Relaxed structures from a DFT study of As on N's site at the threading edge (a-type) dislocation in GaN (P63mc)

They can include metastable forms and reference structures, such as a clean host or a free molecule. Learned potentials proposed many of the starting structures, and made any amorphous part.

The defect in the perfect supercell (AsGa336N335, charge +1, net moment 1 μB), relaxed in r2SCAN:
672
Lattice="17.5099 -19.2996 0 20.6935 19.2996 0 0 0 10.3674" pbc="T T T"
Ga 22.384 -14.696 -0.001
Ga 1.631 -1.002 0.001
Ga 36.589 -0.987 0.001
Ga 17.54 -17.781 0.128
Ga 15.647 -14.56 0.107
Ga 19.396 -14.582 0.121
N 22.314 -14.701 1.95
N 11.126 -11.94 1.949
N 14.303 -11.928 1.948
N 17.507 -11.943 1.945
N 20.709 -11.935 1.947
N 9.542 -9.186 1.948
N 12.722 -9.179 1.949
N 15.914 -9.187 1.949
N 22.293 -9.184 1.948
N 25.475 -9.187 1.948
N 7.956 -6.433 1.947
N 11.137 -6.428 1.947
N 14.324 -6.431 1.947
N 17.51 -6.432 1.948
N 20.695 -6.432 1.948
N 23.881 -6.43 1.947
N 27.063 -6.432 1.947
N 30.245 -6.433 1.947
N 6.369 -3.679 1.948
N 9.551 -3.675 1.947
N 12.735 -3.675 1.947
N 15.919 -3.676 1.947
N 19.102 -3.676 1.946
N 22.286 -3.676 1.946
N 25.469 -3.675 1.947
N 28.652 -3.676 1.947
N 31.835 -3.677 1.948
N 7.964 -0.92 1.949
N 11.146 -0.919 1.947
N 14.329 -0.919 1.946
N 17.511 -0.919 1.946
N 20.693 -0.92 1.946
N 23.876 -0.92 1.946
N 27.058 -0.919 1.947
N 30.241 -0.92 1.948
N 36.607 -0.936 1.948
N 3.196 1.832 1.947
N 9.559 1.838 1.948
N 12.74 1.838 1.947
N 15.921 1.838 1.946
N 19.102 1.838 1.946
N 22.283 1.837 1.946
N 25.464 1.837 1.946
N 28.646 1.838 1.947
N 31.828 1.839 1.95
N 35.012 1.838 1.946
N 7.977 4.598 1.95
N 11.153 4.597 1.947
N 14.332 4.596 1.946
N 17.511 4.595 1.946
N 20.691 4.595 1.946
N 23.871 4.595 1.946
N 27.049 4.596 1.947
N 30.225 4.599 1.949
N 33.396 4.603 1.948
N 9.559 7.355 1.948
N 12.739 7.353 1.947
N 15.92 7.352 1.946
N 19.101 7.352 1.946
N 22.281 7.351 1.946
N 25.462 7.352 1.947
N 28.641 7.355 1.947
N 11.146 10.111 1.947
N 14.328 10.109 1.947
N 17.509 10.108 1.947
N 20.691 10.107 1.947
N 23.873 10.107 1.947
N 27.055 10.109 1.947
N 15.917 12.863 1.948
N 19.1 12.862 1.948
N 22.284 12.861 1.948
N 25.468 12.861 1.948
N 17.507 15.615 1.949
N 23.881 15.611 1.95
N 17.515 -17.519 2.026
N 15.86 -14.673 2.027
N 19.157 -14.681 2.025
N 23.888 -11.943 1.95
N 19.104 -9.188 1.95
N 1.602 -0.941 1.95
N 4.781 -0.925 1.951
N 33.425 -0.922 1.951
N 6.378 1.838 1.951
N 20.694 15.616 1.951
Ga 14.27 -15.632 2.608
Ga 17.502 -15.616 2.551
Ga 20.749 -15.643 2.613
Ga 12.714 -12.856 2.59
Ga 22.302 -12.86 2.592
Ga 15.899 -12.817 2.606
Ga 19.109 -12.818 2.606
Ga 11.131 -10.101 2.588
Ga 14.312 -10.088 2.591
Ga 17.507 -10.096 2.588
Ga 20.702 -10.091 2.592
Ga 23.886 -10.103 2.589
Ga 27.067 -10.106 2.587
Ga 28.654 -7.351 2.586
Ga 9.547 -7.349 2.587
Ga 12.729 -7.341 2.588
Ga 15.916 -7.344 2.587
Ga 19.102 -7.345 2.587
Ga 22.289 -7.343 2.588
Ga 25.472 -7.348 2.587
Ga 4.783 -4.605 2.589
Ga 7.962 -4.597 2.587
Ga 11.143 -4.591 2.587
Ga 14.327 -4.591 2.586
Ga 17.511 -4.591 2.586
Ga 20.694 -4.591 2.586
Ga 23.878 -4.591 2.586
Ga 27.06 -4.594 2.586
Ga 30.241 -4.597 2.587
Ga 3.2 -1.858 2.594
Ga 35.006 -1.853 2.593
Ga 6.378 -1.845 2.589
Ga 9.558 -1.839 2.587
Ga 12.739 -1.837 2.586
Ga 15.921 -1.837 2.585
Ga 19.102 -1.837 2.585
Ga 22.284 -1.837 2.585
Ga 25.466 -1.837 2.586
Ga 28.647 -1.839 2.587
Ga 31.827 -1.842 2.588
Ga 1.638 0.885 2.614
Ga 4.797 0.909 2.591
Ga 7.974 0.916 2.588
Ga 11.152 0.918 2.586
Ga 14.332 0.919 2.585
Ga 17.512 0.919 2.585
Ga 20.692 0.919 2.585
Ga 23.873 0.918 2.585
Ga 27.053 0.918 2.586
Ga 30.232 0.917 2.587
Ga 33.411 0.915 2.589
Ga 36.57 0.891 2.609
Ga 6.397 3.674 2.594
Ga 9.569 3.675 2.588
Ga 12.744 3.675 2.586
Ga 15.922 3.675 2.585
Ga 19.101 3.675 2.585
Ga 22.281 3.675 2.585
Ga 25.459 3.675 2.586
Ga 28.635 3.675 2.588
Ga 31.807 3.677 2.592
Ga 7.973 6.436 2.589
Ga 11.152 6.434 2.587
Ga 14.331 6.432 2.586
Ga 17.511 6.431 2.585
Ga 20.691 6.431 2.585
Ga 23.871 6.431 2.586
Ga 27.05 6.433 2.586
Ga 30.228 6.437 2.588
Ga 12.737 9.19 2.586
Ga 15.918 9.188 2.586
Ga 19.1 9.187 2.586
Ga 22.282 9.187 2.586
Ga 25.464 9.188 2.586
Ga 28.645 9.192 2.587
Ga 14.324 11.944 2.586
Ga 17.508 11.942 2.587
Ga 20.692 11.941 2.587
Ga 23.877 11.942 2.587
Ga 27.06 11.944 2.587
Ga 15.911 14.697 2.588
Ga 19.099 14.695 2.589
Ga 22.287 14.694 2.59
Ga 20.695 17.448 2.593
N 14.287 -15.635 4.542
N 17.508 -15.621 4.52
N 20.73 -15.638 4.544
N 12.725 -12.862 4.542
N 22.291 -12.864 4.543
N 15.909 -12.829 4.54
N 19.105 -12.834 4.54
N 11.136 -10.105 4.54
N 14.318 -10.096 4.543
N 17.509 -10.103 4.543
N 20.699 -10.101 4.543
N 23.881 -10.106 4.541
N 27.064 -10.108 4.54
N 25.47 -7.35 4.539
N 28.653 -7.352 4.539
N 9.549 -7.35 4.539
N 12.731 -7.345 4.54
N 15.917 -7.348 4.54
N 19.102 -7.349 4.54
N 22.288 -7.348 4.54
N 4.78 -4.6 4.541
N 7.961 -4.596 4.54
N 11.143 -4.592 4.539
N 14.327 -4.593 4.539
N 17.511 -4.594 4.539
N 20.694 -4.594 4.539
N 23.877 -4.593 4.539
N 27.06 -4.595 4.539
N 30.242 -4.596 4.539
N 3.192 -1.848 4.545
N 6.374 -1.841 4.541
N 9.555 -1.838 4.54
N 12.738 -1.838 4.538
N 15.92 -1.838 4.538
N 19.102 -1.838 4.538
N 22.284 -1.838 4.538
N 25.467 -1.838 4.538
N 28.649 -1.839 4.539
N 31.832 -1.84 4.541
N 35.014 -1.845 4.544
N 1.622 0.899 4.545
N 4.787 0.914 4.545
N 7.968 0.917 4.541
N 11.149 0.918 4.539
N 14.33 0.918 4.538
N 17.511 0.918 4.538
N 20.692 0.918 4.538
N 23.874 0.918 4.538
N 27.055 0.918 4.539
N 30.237 0.918 4.54
N 33.419 0.917 4.543
N 36.584 0.902 4.543
N 6.384 3.675 4.544
N 9.562 3.675 4.54
N 12.741 3.675 4.538
N 15.921 3.675 4.538
N 19.101 3.675 4.537
N 22.281 3.675 4.538
N 25.462 3.675 4.538
N 28.64 3.675 4.54
N 31.818 3.676 4.543
N 7.966 6.435 4.541
N 11.148 6.434 4.539
N 14.329 6.433 4.538
N 17.51 6.432 4.538
N 20.691 6.432 4.538
N 23.872 6.432 4.538
N 27.054 6.433 4.539
N 30.235 6.435 4.54
N 12.736 9.19 4.539
N 15.918 9.19 4.538
N 19.1 9.189 4.538
N 22.283 9.189 4.539
N 25.465 9.189 4.539
N 28.648 9.191 4.539
N 14.325 11.946 4.539
N 17.509 11.946 4.54
N 20.692 11.945 4.54
N 23.876 11.945 4.54
N 27.06 11.946 4.539
N 15.914 14.701 4.54
N 19.1 14.701 4.542
N 22.286 14.701 4.542
N 20.694 17.458 4.545
Ga 17.512 -17.5 5.101
Ga 15.874 -14.68 5.099
Ga 19.14 -14.685 5.099
Ga 22.313 -14.7 5.186
Ga 11.128 -11.941 5.179
Ga 14.306 -11.929 5.185
Ga 17.506 -11.932 5.191
Ga 20.709 -11.933 5.185
Ga 23.89 -11.942 5.179
Ga 9.542 -9.187 5.178
Ga 12.723 -9.179 5.179
Ga 15.914 -9.181 5.18
Ga 19.103 -9.182 5.18
Ga 22.294 -9.181 5.179
Ga 25.476 -9.186 5.178
Ga 7.957 -6.433 5.178
Ga 11.138 -6.428 5.178
Ga 14.324 -6.428 5.178
Ga 17.51 -6.428 5.178
Ga 20.695 -6.428 5.178
Ga 23.881 -6.428 5.178
Ga 27.063 -6.431 5.178
Ga 30.244 -6.434 5.178
Ga 6.371 -3.681 5.179
Ga 9.553 -3.675 5.178
Ga 12.736 -3.674 5.178
Ga 15.919 -3.674 5.177
Ga 19.102 -3.674 5.177
Ga 22.285 -3.674 5.177
Ga 25.469 -3.674 5.177
Ga 28.65 -3.676 5.178
Ga 31.832 -3.679 5.179
Ga 1.601 -0.941 5.187
Ga 4.786 -0.927 5.181
Ga 7.967 -0.921 5.179
Ga 11.148 -0.919 5.178
Ga 14.33 -0.918 5.177
Ga 17.511 -0.918 5.177
Ga 20.693 -0.919 5.177
Ga 23.875 -0.919 5.177
Ga 27.056 -0.919 5.178
Ga 30.237 -0.92 5.179
Ga 33.419 -0.923 5.181
Ga 36.605 -0.938 5.186
Ga 3.203 1.829 5.195
Ga 6.382 1.835 5.181
Ga 9.562 1.837 5.179
Ga 12.741 1.838 5.177
Ga 15.921 1.838 5.177
Ga 19.102 1.838 5.176
Ga 22.282 1.837 5.177
Ga 25.463 1.837 5.177
Ga 28.643 1.838 5.178
Ga 31.823 1.837 5.181
Ga 35.002 1.834 5.193
Ga 7.978 4.597 5.18
Ga 11.154 4.596 5.178
Ga 14.332 4.595 5.177
Ga 17.512 4.594 5.177
Ga 20.691 4.594 5.177
Ga 23.87 4.594 5.177
Ga 27.049 4.595 5.178
Ga 30.225 4.598 5.179
Ga 33.399 4.602 5.186
Ga 19.101 7.35 5.177
Ga 9.561 7.355 5.179
Ga 12.74 7.353 5.178
Ga 15.92 7.351 5.177
Ga 22.281 7.35 5.177
Ga 25.462 7.351 5.178
Ga 28.641 7.354 5.178
Ga 11.147 10.111 5.178
Ga 14.328 10.108 5.178
Ga 17.509 10.106 5.178
Ga 20.691 10.105 5.178
Ga 23.874 10.106 5.178
Ga 27.055 10.108 5.178
Ga 15.916 12.861 5.178
Ga 19.1 12.86 5.179
Ga 22.284 12.859 5.179
Ga 25.469 12.86 5.179
Ga 17.505 15.613 5.18
Ga 20.693 15.612 5.18
Ga 23.882 15.61 5.18
N 17.513 -17.515 7.043
N 15.864 -14.674 7.036
N 19.153 -14.68 7.039
N 22.306 -14.701 7.137
N 17.508 -11.953 7.147
N 11.127 -11.941 7.132
N 14.309 -11.935 7.136
N 20.705 -11.941 7.138
N 23.888 -11.943 7.133
N 9.542 -9.186 7.131
N 12.724 -9.182 7.131
N 15.917 -9.189 7.133
N 19.101 -9.19 7.133
N 22.292 -9.186 7.132
N 25.474 -9.187 7.131
N 7.956 -6.432 7.131
N 11.138 -6.429 7.13
N 14.325 -6.432 7.131
N 17.51 -6.433 7.131
N 20.694 -6.433 7.131
N 23.88 -6.431 7.131
N 27.063 -6.432 7.131
N 30.245 -6.433 7.131
N 6.368 -3.678 7.132
N 9.551 -3.675 7.131
N 12.735 -3.675 7.13
N 15.919 -3.676 7.13
N 19.102 -3.676 7.13
N 22.285 -3.676 7.13
N 25.469 -3.675 7.13
N 28.652 -3.676 7.131
N 31.835 -3.676 7.132
N 1.597 -0.934 7.138
N 4.78 -0.921 7.134
N 7.963 -0.92 7.132
N 11.146 -0.919 7.131
N 14.329 -0.919 7.13
N 17.511 -0.919 7.13
N 20.693 -0.92 7.13
N 23.876 -0.92 7.13
N 27.059 -0.919 7.13
N 30.241 -0.919 7.132
N 33.425 -0.918 7.134
N 36.61 -0.93 7.139
N 6.374 1.837 7.134
N 9.558 1.838 7.132
N 12.739 1.838 7.13
N 15.921 1.838 7.13
N 19.102 1.837 7.129
N 22.283 1.837 7.13
N 25.465 1.837 7.13
N 28.647 1.838 7.131
N 31.831 1.838 7.134
N 35.02 1.842 7.148
N 7.974 4.598 7.131
N 11.152 4.597 7.13
N 14.331 4.596 7.13
N 17.511 4.595 7.129
N 20.691 4.595 7.129
N 23.871 4.595 7.13
N 27.05 4.596 7.13
N 30.228 4.598 7.13
N 33.405 4.602 7.136
N 9.559 7.355 7.131
N 12.739 7.353 7.13
N 15.92 7.352 7.13
N 19.101 7.352 7.13
N 22.281 7.351 7.13
N 25.462 7.352 7.13
N 28.642 7.354 7.131
N 11.146 10.111 7.131
N 14.328 10.109 7.13
N 17.509 10.108 7.13
N 20.691 10.107 7.13
N 23.873 10.107 7.13
N 27.055 10.109 7.13
N 15.917 12.864 7.131
N 19.1 12.863 7.132
N 22.284 12.862 7.132
N 25.468 12.862 7.131
N 17.508 15.617 7.133
N 20.694 15.616 7.134
N 23.88 15.614 7.132
N 3.187 1.838 7.15
Ga 17.504 -15.616 7.412
Ga 14.308 -15.609 7.761
Ga 20.71 -15.615 7.759
Ga 12.714 -12.856 7.771
Ga 15.898 -12.861 7.759
Ga 19.113 -12.867 7.753
Ga 22.302 -12.86 7.771
Ga 11.132 -10.101 7.77
Ga 14.315 -10.093 7.768
Ga 17.508 -10.103 7.774
Ga 20.699 -10.096 7.766
Ga 23.885 -10.103 7.77
Ga 27.067 -10.107 7.77
Ga 28.654 -7.351 7.769
Ga 9.547 -7.349 7.77
Ga 12.729 -7.343 7.769
Ga 15.917 -7.346 7.77
Ga 19.102 -7.347 7.77
Ga 22.289 -7.345 7.769
Ga 25.472 -7.348 7.769
Ga 4.782 -4.604 7.77
Ga 7.962 -4.596 7.77
Ga 11.143 -4.591 7.769
Ga 14.327 -4.592 7.769
Ga 17.511 -4.592 7.769
Ga 20.694 -4.592 7.769
Ga 23.878 -4.592 7.769
Ga 27.06 -4.594 7.769
Ga 30.241 -4.596 7.77
Ga 3.197 -1.853 7.768
Ga 6.377 -1.843 7.771
Ga 9.557 -1.839 7.77
Ga 12.739 -1.837 7.769
Ga 15.92 -1.837 7.769
Ga 19.102 -1.837 7.769
Ga 22.284 -1.837 7.769
Ga 25.466 -1.837 7.769
Ga 28.648 -1.839 7.77
Ga 31.829 -1.84 7.771
Ga 35.009 -1.848 7.767
Ga 1.593 0.906 7.758
Ga 4.79 0.913 7.776
Ga 7.971 0.916 7.771
Ga 11.151 0.918 7.77
Ga 14.331 0.919 7.769
Ga 17.512 0.919 7.768
Ga 20.692 0.918 7.768
Ga 23.873 0.918 7.769
Ga 27.054 0.918 7.769
Ga 30.235 0.917 7.771
Ga 33.418 0.918 7.775
Ga 36.615 0.913 7.754
Ga 6.392 3.674 7.768
Ga 9.567 3.675 7.769
Ga 12.744 3.675 7.769
Ga 15.922 3.675 7.769
Ga 19.101 3.675 7.768
Ga 22.281 3.675 7.768
Ga 25.459 3.675 7.769
Ga 28.637 3.676 7.769
Ga 31.812 3.677 7.769
Ga 7.973 6.436 7.77
Ga 11.151 6.434 7.769
Ga 14.331 6.432 7.769
Ga 17.511 6.431 7.769
Ga 20.691 6.431 7.769
Ga 23.871 6.431 7.769
Ga 27.05 6.433 7.769
Ga 30.229 6.436 7.77
Ga 12.737 9.19 7.769
Ga 15.918 9.188 7.769
Ga 19.1 9.187 7.769
Ga 22.282 9.187 7.769
Ga 25.464 9.188 7.769
Ga 28.645 9.191 7.769
Ga 14.325 11.945 7.769
Ga 17.508 11.943 7.77
Ga 20.692 11.941 7.77
Ga 23.877 11.942 7.77
Ga 27.06 11.944 7.77
Ga 15.912 14.698 7.769
Ga 19.099 14.696 7.77
Ga 22.288 14.695 7.771
Ga 20.695 17.447 7.771
N 14.219 -15.612 9.723
As 17.503 -15.616 9.691
N 20.804 -15.624 9.723
N 12.705 -12.851 9.726
N 22.307 -12.859 9.728
N 15.859 -12.793 9.723
N 19.136 -12.827 9.723
N 11.131 -10.099 9.723
N 14.306 -10.068 9.72
N 17.509 -10.107 9.727
N 20.703 -10.084 9.72
N 23.884 -10.102 9.724
N 27.066 -10.107 9.723
N 28.653 -7.351 9.722
N 9.548 -7.348 9.723
N 12.728 -7.336 9.722
N 15.918 -7.346 9.723
N 19.102 -7.349 9.724
N 22.289 -7.343 9.722
N 25.471 -7.349 9.723
N 4.786 -4.609 9.723
N 7.963 -4.596 9.723
N 11.143 -4.589 9.722
N 14.328 -4.592 9.722
N 17.511 -4.593 9.722
N 20.694 -4.594 9.722
N 23.878 -4.592 9.722
N 27.06 -4.594 9.722
N 30.242 -4.596 9.723
N 3.216 -1.874 9.721
N 35 -1.858 9.721
N 6.379 -1.844 9.724
N 9.558 -1.838 9.723
N 12.739 -1.838 9.722
N 15.921 -1.838 9.722
N 19.102 -1.838 9.721
N 22.284 -1.838 9.722
N 25.466 -1.838 9.722
N 28.648 -1.839 9.723
N 31.83 -1.84 9.724
N 1.642 0.837 9.724
N 4.795 0.91 9.728
N 7.974 0.914 9.724
N 11.152 0.917 9.722
N 14.331 0.918 9.722
N 17.512 0.918 9.721
N 20.692 0.918 9.721
N 23.873 0.917 9.721
N 27.054 0.917 9.722
N 30.234 0.915 9.724
N 33.42 0.917 9.728
N 36.591 0.872 9.724
N 6.423 3.668 9.72
N 9.575 3.673 9.722
N 12.745 3.675 9.722
N 15.922 3.675 9.721
N 19.101 3.675 9.721
N 22.28 3.674 9.721
N 25.457 3.674 9.721
N 28.628 3.673 9.722
N 31.782 3.671 9.72
N 7.973 6.435 9.724
N 11.151 6.434 9.723
N 14.33 6.433 9.722
N 17.51 6.432 9.722
N 20.691 6.432 9.722
N 23.871 6.432 9.722
N 27.05 6.433 9.722
N 30.226 6.436 9.723
N 12.736 9.19 9.722
N 15.918 9.189 9.722
N 19.1 9.188 9.722
N 22.282 9.188 9.722
N 25.464 9.189 9.722
N 28.646 9.192 9.722
N 14.324 11.945 9.722
N 17.507 11.944 9.723
N 20.692 11.943 9.723
N 23.877 11.943 9.723
N 27.062 11.944 9.722
N 15.911 14.697 9.723
N 19.098 14.697 9.725
N 22.289 14.695 9.725
N 20.696 17.444 9.729
Ga 11.112 -11.932 10.364
Ga 14.268 -11.883 10.363
Ga 17.499 -11.942 10.363
Ga 20.743 -11.897 10.366
Ga 23.904 -11.935 10.365
Ga 9.538 -9.183 10.362
Ga 12.712 -9.164 10.364
Ga 15.913 -9.178 10.363
Ga 19.101 -9.18 10.365
Ga 22.302 -9.171 10.364
Ga 25.479 -9.183 10.362
Ga 7.957 -6.433 10.362
Ga 11.136 -6.423 10.362
Ga 14.324 -6.426 10.362
Ga 17.51 -6.427 10.362
Ga 20.695 -6.427 10.362
Ga 23.883 -6.426 10.362
Ga 27.063 -6.43 10.362
Ga 30.244 -6.434 10.362
Ga 6.374 -3.683 10.363
Ga 9.553 -3.675 10.362
Ga 12.737 -3.673 10.361
Ga 15.92 -3.673 10.361
Ga 19.102 -3.673 10.361
Ga 22.285 -3.674 10.361
Ga 25.469 -3.674 10.361
Ga 28.65 -3.677 10.362
Ga 31.83 -3.68 10.363
Ga 4.794 -0.931 10.366
Ga 7.971 -0.923 10.363
Ga 11.15 -0.92 10.361
Ga 14.331 -0.918 10.361
Ga 17.512 -0.918 10.36
Ga 20.693 -0.918 10.36
Ga 23.874 -0.919 10.361
Ga 27.056 -0.92 10.361
Ga 30.235 -0.922 10.363
Ga 33.415 -0.923 10.366
Ga 3.212 1.826 10.364
Ga 6.391 1.831 10.365
Ga 9.566 1.836 10.362
Ga 12.743 1.838 10.361
Ga 15.922 1.838 10.36
Ga 19.102 1.838 10.36
Ga 22.282 1.837 10.36
Ga 25.462 1.837 10.361
Ga 28.64 1.837 10.362
Ga 31.818 1.836 10.364
Ga 35.002 1.844 10.364
Ga 8.001 4.598 10.365
Ga 11.162 4.596 10.362
Ga 14.335 4.595 10.361
Ga 17.512 4.594 10.36
Ga 20.69 4.594 10.36
Ga 23.868 4.594 10.361
Ga 27.042 4.595 10.362
Ga 30.204 4.599 10.364
Ga 33.334 4.61 10.363
Ga 19.101 7.35 10.361
Ga 22.28 7.35 10.361
Ga 9.566 7.357 10.362
Ga 12.742 7.353 10.361
Ga 15.921 7.351 10.361
Ga 25.459 7.351 10.361
Ga 28.636 7.356 10.362
Ga 11.148 10.112 10.362
Ga 14.328 10.107 10.361
Ga 17.509 10.105 10.361
Ga 20.691 10.104 10.362
Ga 23.873 10.104 10.362
Ga 27.054 10.107 10.362
Ga 15.914 12.858 10.362
Ga 19.099 12.855 10.363
Ga 22.285 12.854 10.363
Ga 25.471 12.854 10.363
Ga 17.5 15.601 10.365
Ga 20.694 15.597 10.366
Ga 23.892 15.592 10.365
